Relaxed surfaces of GaNi3 (Pm-3m)

Miller indices refer to the conventional cell with roughly a = 3.5 Å. A slab's termination, or an adsorbate's site, needn't be the most stable one. Unless it was free, the lattice is the bulk crystal's, which may come from another functional.

A (111) slab (5 Ga and 15 Ni atoms, net moment 4.1 μB), relaxed in RPBE:
20
Lattice="5.1172 0 0 2.5586 4.4316 0 0 0 22.3364" pbc="T T F"
Ga 5.117 2.954 6.91
Ni 1.273 0.735 7.062
Ni 3.844 0.735 7.062
Ni 2.559 2.961 7.062
Ga 2.559 1.477 9.102
Ni 5.117 1.487 9.086
Ni 3.847 3.688 9.086
Ni 6.388 3.688 9.086
Ga 0 0 11.168
Ni 2.559 0 11.168
Ni 1.279 2.216 11.168
Ni 3.838 2.216 11.168
Ga 5.117 2.954 13.235
Ni 1.288 0.744 13.25
Ni 3.829 0.744 13.25
Ni 2.559 2.944 13.25
Ni 5.117 1.47 15.275
Ni 3.832 3.697 15.275
Ni 6.403 3.697 15.275
Ga 2.559 1.477 15.427

A (111) slab with H added as an adsorbate (15 Ga, 1 H and 45 Ni atoms, net moment 11.7 μB), relaxed in RPBE with the first 36 atoms held:
61
Lattice="7.6758 4.4316 0 0 8.8633 0 0 0 22.3364" pbc="T T F"
Ga 0 2.954 5.66
Ga 5.117 2.954 5.66
Ga 2.559 7.386 5.66
Ni 1.273 0.735 5.812
Ni 2.559 2.961 5.812
Ni 1.285 5.167 5.812
Ni 3.832 5.167 5.812
Ni 6.403 5.167 5.812
Ni 0 7.393 5.812
Ni 5.117 7.393 5.812
Ni 3.844 9.598 5.812
Ni 6.39 9.598 5.812
Ni 0 1.487 7.836
Ni 1.271 3.688 7.836
Ni 3.847 3.688 7.836
Ni 6.388 3.688 7.836
Ni 2.559 5.919 7.836
Ni 1.288 8.12 7.836
Ni 3.829 8.12 7.836
Ni 6.405 8.12 7.836
Ni 5.117 10.351 7.836
Ga 2.559 1.477 7.852
Ga 0 5.909 7.852
Ga 5.117 5.909 7.852
Ga 0 0 9.918
Ni 1.279 2.216 9.918
Ni 3.838 2.216 9.918
Ni 0 4.432 9.918
Ga 2.559 4.432 9.918
Ni 5.117 4.432 9.918
Ni 1.279 6.647 9.918
Ni 3.838 6.647 9.918
Ni 6.397 6.647 9.918
Ni 2.559 8.863 9.918
Ga 5.117 8.863 9.918
Ni 6.397 11.079 9.918
Ni 2.559 2.941 11.991
Ga 0 2.954 11.976
Ga 5.117 2.954 11.976
Ni 1.277 5.177 12.004
Ni 3.841 5.177 12.004
Ni 6.385 5.177 11.991
Ni 0.005 7.38 12.004
Ga 2.559 7.386 12.003
Ni 5.113 7.38 12.004
Ni 1.287 9.601 12.004
Ni 3.831 9.601 12.004
Ni 6.408 9.608 11.991
Ni 1.293 3.694 14.005
Ni 3.825 3.694 14.005
Ni 6.404 3.704 14.005
Ni 7.67 5.897 14.005
Ni 6.389 8.136 14.005
Ni 5.123 10.328 14.005
Ni 2.559 5.915 14.086
Ni 1.284 8.122 14.086
Ni 3.833 8.122 14.086
Ga 0.001 5.909 14.163
Ga 5.116 5.909 14.163
Ga 2.559 10.339 14.163
H 2.559 7.386 14.981

A (111) slab with H added as an adsorbate (15 Ga, 1 H and 45 Ni atoms, net moment 11.4 μB), relaxed in RPBE with the first 36 atoms held:
61
Lattice="7.6758 4.4316 0 0 8.8633 0 0 0 22.3364" pbc="T T F"
Ga 0 2.954 5.66
Ga 5.117 2.954 5.66
Ga 2.559 7.386 5.66
Ni 1.273 0.735 5.812
Ni 2.559 2.961 5.812
Ni 1.285 5.167 5.812
Ni 3.832 5.167 5.812
Ni 6.403 5.167 5.812
Ni 0 7.393 5.812
Ni 5.117 7.393 5.812
Ni 3.844 9.598 5.812
Ni 6.39 9.598 5.812
Ni 0 1.487 7.836
Ni 1.271 3.688 7.836
Ni 3.847 3.688 7.836
Ni 6.388 3.688 7.836
Ni 2.559 5.919 7.836
Ni 1.288 8.12 7.836
Ni 3.829 8.12 7.836
Ni 6.405 8.12 7.836
Ni 5.117 10.351 7.836
Ga 2.559 1.477 7.852
Ga 0 5.909 7.852
Ga 5.117 5.909 7.852
Ga 0 0 9.918
Ni 1.279 2.216 9.918
Ni 3.838 2.216 9.918
Ni 0 4.432 9.918
Ga 2.559 4.432 9.918
Ni 5.117 4.432 9.918
Ni 1.279 6.647 9.918
Ni 3.838 6.647 9.918
Ni 6.397 6.647 9.918
Ni 2.559 8.863 9.918
Ga 5.117 8.863 9.918
Ni 6.397 11.079 9.918
Ni 1.286 0.742 12.002
Ga 0 2.95 11.989
Ni 2.557 2.944 11.995
Ga 5.121 2.957 11.989
Ni 1.271 5.176 11.995
Ni 3.848 5.174 11.995
Ni 6.39 5.174 12.002
Ni 0 7.379 12.002
Ga 2.555 7.388 11.989
Ni 5.118 7.376 11.995
Ni 3.828 9.606 11.995
Ni 6.405 9.608 11.995
Ni 1.287 3.696 14.016
Ni 3.832 3.699 14.016
Ni 2.557 5.901 14.016
Ni 3.844 8.13 14.016
Ni 6.388 8.127 14.016
Ni 5.119 10.332 14.016
Ni 0 1.492 14.08
Ni 6.384 3.686 14.08
Ni 1.292 8.117 14.08
Ga 2.572 1.485 14.166
Ga 0 5.894 14.166
Ga 5.104 5.916 14.166
H 0 0 14.867
